Relaxed surfaces of CuTl11Pa4F32 (Pm)

Miller indices refer to the conventional cell with roughly a = 8.8 Å, b = 12.2 Å, c = 8.8 Å, beta = 90.0°. A slab's termination, or an adsorbate's site, needn't be the most stable one. Unless it was free, the lattice is the bulk crystal's, which may come from another functional.

A (110) slab (2 Cu, 64 F, 8 Pa and 22 Tl atoms), relaxed in r2SCAN with the first 41 atoms held:
96
Lattice="8.6711 0 0 -0.1522 14.7385 0 0 0 28.8079" pbc="T T F"
F 3.822 6.985 11.827
F 7.768 14.374 11.822
Tl 1.889 1.619 12.208
F 6.102 3.828 12.278
Tl 5.899 8.908 12.316
F 1.694 11.158 12.291
Pa 4.295 4.975 12.621
Tl 8.595 5.061 12.702
Pa 8.517 12.275 12.672
Tl 4.316 12.613 12.674
Cu 7.791 1.124 12.877
Tl 1.809 8.473 12.905
F 1.41 13.746 12.998
F 5.998 6.321 13.079
F 3.842 2.921 13.294
F 8.114 10.2 13.258
F 2.55 5.758 13.745
F 6.856 13.068 13.846
F 7.92 2.569 13.992
F 3.822 9.939 14.011
F 4.737 4.851 14.821
F 0.406 12.109 14.796
F 1.562 1.628 14.937
F 5.998 8.936 15.013
F 0.401 4.398 15.504
F 4.697 11.866 15.564
F 2.55 8.465 15.747
F 7.009 1.016 15.833
Tl 4.468 2.27 15.925
Tl 6.764 6.265 15.89
Tl 2.431 13.631 15.894
Tl -0.076 9.666 16.108
Pa -0.002 2.371 16.247
Pa 4.295 9.768 16.166
Tl 2.565 5.842 16.461
F 2.459 10.994 16.544
F 6.822 3.567 16.564
Tl 6.828 13.116 16.59
F 4.737 7.701 16.928
F 0.558 0.388 17.028
F 6.102 10.432 17.163
F 4.619 1.851 7.947
F 7.268 6.511 7.938
F 1.531 6.72 8.034
F 0.111 9.281 8.044
F 2.914 13.872 7.953
F 5.872 14.01 8.062
Tl 2.076 3.842 8.99
Tl 6.316 11.178 8.997
Tl 4.184 7.516 9.134
Pa 4.442 0.149 9.189
Tl 8.63 0.194 9.171
Tl 6.689 3.676 9.198
Pa -0.054 7.517 9.201
Tl 2.249 11.108 9.151
F 2.567 1.235 9.532
F 6.727 8.539 9.581
F 4.317 9.917 9.797
F 0.073 5.457 9.943
F 6.184 1.137 10.016
F 0.148 2.566 9.962
F 4.353 12.815 9.957
F 1.701 8.489 10.09
F 4.69 4.972 10.45
F 0.259 12.423 10.527
F 4.086 0.225 11.353
F 8.286 7.564 11.382
F 2.445 4.288 11.537
F 6.673 11.624 11.583
F 1.851 2.998 17.242
F 4.612 14.522 17.406
F 1.023 7.931 18.114
F 3.858 9.73 18.329
F 8.204 2.311 18.399
F -0.001 12.132 18.543
F 4.417 1.983 18.748
F 4.11 5.04 18.655
F 0.42 5.26 18.739
F 6.865 6.488 18.722
F 2.568 13.626 18.715
Cu 7.864 10.556 18.897
F 6.188 13.643 19.281
F 7.261 8.901 19.406
Tl 6.26 3.829 19.463
Tl 4.496 7.358 19.59
Tl 0.055 14.609 19.635
Pa 4.316 14.677 19.586
Tl 2.186 11.103 19.726
Tl 2.344 3.638 19.754
Pa 0.037 7.113 19.805
F 2.816 0.818 20.605
F 1.881 6.373 20.586
F 5.771 1.01 20.845
F 0.745 8.783 20.891
F 4.046 13.02 20.861
F 7.66 6.281 21.39

A (021) slab (3 Cu, 96 F, 12 Pa and 33 Tl atoms), relaxed in r2SCAN with the first 63 atoms held:
144
Lattice="8.7657 0 0 0.3011 21.0017 0 0 0 30.477" pbc="T T F"
F 8.355 0.825 11.988
F 0.672 11.521 12.004
F 2.613 7.624 12.268
F 6.359 18.008 12.363
F 1.776 2.081 12.642
Tl 2.56 4.925 12.649
F 7.05 12.221 12.668
Tl 6.227 15.442 12.66
F 6.304 8.289 12.801
F 2.881 18.72 12.944
Tl 6.996 5.487 13.033
Tl 2.057 15.949 13.007
F 7.048 2.722 13.239
F 2.045 13.218 13.414
F 5.043 19.963 13.549
F 4.052 9.281 13.655
F 8.41 14.221 13.8
Tl 4.393 1.727 13.932
Pa 0.078 1.693 13.975
F 8.506 9.978 13.96
Pa 0.229 12.145 14.048
F 0.468 3.848 14.086
Tl 4.544 12.117 14.095
F 0.823 20.564 14.137
F 4.862 4.554 14.434
F 4.149 14.965 14.434
F 6.9 0.436 14.548
F 1.927 11.043 14.894
Tl 1.899 8.313 14.964
F 1.895 1.492 15.206
F 6.359 16.098 15.158
F 2.613 5.551 15.301
F 7.198 11.833 15.273
Tl 6.358 8.963 15.408
Tl 2.999 19.567 15.479
F 2.881 16.897 15.61
F 6.304 6.289 15.728
F 8.259 2.216 16
F 0.619 13.031 16.015
Cu 7.161 20.302 15.981
F 4.052 7.445 16.341
Tl 8.872 15.991 16.346
F 3.998 3.078 16.462
Pa 4.455 5.27 16.495
F 5.013 13.612 16.547
Pa 4.606 15.791 16.465
F 5.043 17.913 16.55
Tl 8.722 5.232 16.724
F 8.506 7.983 16.88
F 0.823 18.679 16.895
F 2.763 14.782 17.16
F 6.209 4.164 17.255
F 1.927 9.239 17.533
Tl 2.711 12.084 17.541
Tl 6.077 1.599 17.552
F 7.201 19.379 17.56
F 6.455 15.447 17.693
F 2.73 4.876 17.835
Tl 1.907 2.106 17.898
Tl 7.147 12.645 17.924
F 7.198 9.88 18.131
F 2.196 20.376 18.305
F 4.892 6.12 18.44
F 8.651 4.582 7.121
F 7.308 16.587 7.687
Tl 6.29 8.727 7.917
F 1.508 16.397 7.86
Tl 2.271 8.822 8.112
Tl 6.851 19.207 8.125
F 1.887 6.301 8.233
F 6.719 6.288 8.169
F 8.896 13.908 8.351
F 8.661 7.884 8.684
Pa 8.69 5.593 8.918
Tl 4.273 15.748 9.063
Pa 8.716 15.852 9.155
Tl 4.365 5.007 9.257
F 4.212 7.834 9.417
F 8.672 18.062 9.377
F 1.261 4.1 9.649
F 5.122 18.218 9.557
F 6.848 14.984 9.782
F 7.219 4.357 9.887
Tl 2.214 12.423 10.106
Tl 2.214 1.52 10.223
F 1.741 15.033 10.19
F 6.252 9.034 10.33
F 2.916 19.505 10.412
F 2.688 9.53 10.525
F 4.357 13.586 10.587
Tl 6.242 1.766 10.67
F 6.457 20.052 10.68
F 4.047 3.187 10.938
F 0.14 6.283 10.916
F 8.539 16.301 11.281
F 4.079 0.335 11.476
F 4.863 6.452 11.543
F 4.693 10.749 11.539
F 4.093 16.909 11.504
Pa 4.447 8.623 11.608
Tl 8.732 9.009 11.569
Cu 5.729 12.909 11.587
Pa 4.62 19.089 11.618
Tl 8.884 19.088 11.948
F 8.266 0.42 18.477
F 4.212 16.444 18.532
Pa 0.265 8.876 18.898
F 0.634 11.074 18.934
F 8.829 17.193 18.867
Pa 0.381 19.381 18.947
F 1.012 6.778 18.956
Tl 4.788 19.074 19.094
F 3.936 1.144 19.243
F 4.788 11.537 19.321
F 8.133 3.738 19.354
Cu 7.618 5.481 19.354
F 7.296 7.298 19.385
Tl 4.85 8.898 19.354
F 8.761 14.228 19.594
Tl 2.126 15.511 20.021
F 2.722 12.873 20.122
F 1.956 8.873 20.197
Tl 6.922 15.719 20.249
F 1.975 18.457 20.16
F 7.448 19.046 20.175
Tl 2.934 5.681 20.312
F 6.15 1.37 20.581
F 2.45 2.898 20.552
F 6.439 13.057 20.616
F 8.123 9.454 20.714
F 0.762 20.654 20.785
Tl 8.521 2.237 21.342
F 4.836 3.704 21.289
Tl 0.26 12.205 21.315
Pa 4.159 1.703 21.358
Pa 4.499 12.374 21.411
F 4.321 20.511 21.424
F 4.355 14.509 21.494
F 4.65 10.265 21.621
F 2.415 1.242 22.581
Tl 2.176 19.673 22.596
F 2.827 12.203 22.677
F 5.68 12.425 23.111
F 5.099 1.687 23.198

A (100) slab (2 Cu, 64 F, 8 Pa and 22 Tl atoms), relaxed in r2SCAN with the first 48 atoms held:
96
Lattice="8.6711 0 0 0 11.8494 0 0 0 32.9396" pbc="T T F"
F 4.849 1.615 12.122
F 4.849 10.234 12.122
Tl 6.98 0 12.203
F 2.612 1.734 13.429
F 6.15 4.298 13.421
F 6.15 7.551 13.421
F 2.612 10.116 13.429
Pa 4.447 2.944 13.854
Tl 0.076 3.061 13.868
Tl 0.076 8.789 13.868
Pa 4.447 8.905 13.854
F 6.254 1.817 14.26
F 2.702 4.241 14.291
F 2.702 7.608 14.291
F 6.254 10.032 14.26
Tl 2.042 0 15.518
F 3.994 1.693 15.616
F 3.994 10.157 15.616
F 4.889 4.152 15.696
Tl 6.917 5.925 15.715
F 4.889 7.697 15.696
Cu 7.943 0 16.349
F 8.072 1.824 16.386
Tl 2.718 5.925 16.425
F 8.072 10.025 16.386
F 0.553 4.194 16.514
F 0.553 7.655 16.514
F 1.714 1.63 17.706
F 1.714 10.22 17.706
F 6.975 4.157 17.861
F 6.975 7.693 17.861
Tl 4.62 2.734 18.118
Tl 4.62 9.116 18.118
Pa 0.15 3.006 18.318
Pa 0.15 8.843 18.318
F 1.998 4.131 18.676
F 1.998 7.719 18.676
F 7.161 1.67 18.79
F 7.161 10.179 18.79
F 8.419 4.326 20.023
Tl 6.204 5.925 20.034
F 8.419 7.523 20.023
Tl 2.735 0 20.102
F 0.71 1.877 20.125
F 0.71 9.973 20.125
F 4.126 4.088 20.784
Tl 2.113 5.925 20.766
F 4.126 7.762 20.784
F 8.658 3.231 7.602
F 8.658 8.619 7.602
F 1.557 1.551 9.182
F 1.557 10.299 9.182
F 6.785 4.05 9.372
F 6.785 7.8 9.372
Tl 4.413 2.779 9.608
Pa 0 2.942 9.632
Pa 0 8.907 9.632
Tl 4.413 9.07 9.608
F 7.118 1.47 9.689
F 1.758 4.202 9.671
F 1.758 7.648 9.671
F 7.118 10.379 9.689
Tl 2.464 0 11.315
Tl 6.185 5.925 11.258
F 8.41 4.326 11.383
F 8.41 7.523 11.383
F 0.387 1.804 11.516
F 0.387 10.045 11.516
Tl 1.976 5.925 11.822
F 3.974 4.024 11.955
F 3.974 7.825 11.955
Tl 7.168 0 20.999
F 5.074 1.627 20.957
F 5.074 10.222 20.957
F 2.793 1.822 22.157
F 6.295 4.396 22.19
F 6.295 7.454 22.19
F 2.793 10.028 22.157
Tl 0.399 2.983 22.64
Pa 4.603 2.979 22.633
Tl 0.399 8.866 22.64
Pa 4.603 8.871 22.633
F 6.414 1.944 23.137
F 2.848 4.326 23.102
F 2.848 7.524 23.102
F 6.414 9.905 23.137
Tl 7.031 5.925 24.135
F 4.098 1.851 24.411
F 5.051 4.4 24.411
F 5.051 7.449 24.411
F 4.098 9.998 24.411
Cu 0.665 0 24.767
F 0.71 1.772 24.816
F 0.71 10.077 24.816
Tl 3.112 5.925 25.102
Tl 3.213 0 25.814

A (010) slab (2 Cu, 64 F, 8 Pa and 22 Tl atoms), relaxed in r2SCAN with the first 40 atoms held:
96
Lattice="12.2224 0 0 0.1349 12.4357 0 0 0 27.3494" pbc="T T F"
F 5.216 4.504 11.798
F 11.394 10.722 11.798
F 5.164 1.59 11.941
F 0.806 1.83 11.851
F 1.063 4.616 11.857
F 11.343 7.807 11.941
F 6.984 8.048 11.851
F 7.242 10.834 11.857
F 10.669 0.808 12.004
F 10.738 5.292 11.982
F 7.65 5.47 12.045
F 4.625 7.026 12.004
F 4.694 11.51 11.982
F 1.606 11.688 12.045
F 7.66 0.896 12.06
F 1.617 7.114 12.06
Tl 3.269 0.542 13.675
Cu 0.742 1.949 13.675
Tl 6.644 3.068 13.675
Tl 3.044 5.529 13.675
Tl 9.448 6.76 13.675
Cu 6.921 8.167 13.675
Tl 0.6 9.285 13.675
Tl 9.223 11.747 13.675
F 10.669 0.808 15.345
F 7.66 0.896 15.29
F 7.65 5.47 15.305
F 4.625 7.026 15.345
F 1.617 7.114 15.29
F 1.606 11.688 15.305
F 5.164 1.59 15.409
F 10.738 5.292 15.368
F 11.343 7.807 15.409
F 4.694 11.51 15.368
F 0.806 1.83 15.499
F 1.063 4.616 15.492
F 6.984 8.048 15.499
F 7.242 10.834 15.492
F 5.216 4.504 15.551
F 11.394 10.722 15.551
Tl 3.151 6.675 8.037
Tl 0.358 2.995 8.148
Tl 9.165 5.741 8.131
Tl 12.054 9.363 8.128
F 1.493 5.182 9.325
F 10.964 11.408 9.266
F 1.375 0.966 9.416
F 4.61 5.172 9.36
F 10.885 7.228 9.387
F 7.913 11.661 9.437
F 4.51 0.787 9.474
F 11.108 1.59 9.542
F 7.24 4.722 9.511
F 11.185 4.666 9.494
F 7.687 7.215 9.491
F 1.21 7.723 9.543
F 5.046 7.658 9.459
F 5.445 10.703 9.589
F 1.193 10.759 9.62
F 6.983 1.719 9.664
Tl 3.401 2.886 10.491
Tl 8.955 9.528 10.458
Pa 6.277 12.412 10.632
Pa 6.111 6.172 10.692
Pa 12.295 12.381 10.692
Pa 0.089 6.185 10.804
Tl 9.063 2.816 10.852
Tl 3.49 9.553 10.866
Tl 9.534 3.335 16.484
Tl 3.02 9.034 16.497
Pa 6.267 12.403 16.545
Pa 0.099 6.194 16.718
Pa 6.116 6.163 16.657
Pa 12.29 12.39 16.658
Tl 2.777 3.31 16.892
Tl 9.579 9.104 16.858
F 7.237 4.541 17.729
F 0.94 7.937 17.685
F 7.254 1.505 17.806
F 11.489 4.486 17.76
F 5.064 7.808 17.808
F 1.196 10.94 17.838
F 1.508 0.997 17.858
F 11.09 1.44 17.89
F 1.734 5.443 17.912
F 10.689 7.005 17.875
F 7.553 7.184 17.933
F 5.141 10.884 17.856
F 4.706 1.01 17.963
F 7.672 11.4 18.025
F 10.789 11.39 17.99
F 4.786 5.191 18.083
Tl 5.876 3.145 19.222
Tl 6.537 9.213 19.202
Tl 3.121 11.959 19.219
Tl 9.195 0.457 19.312
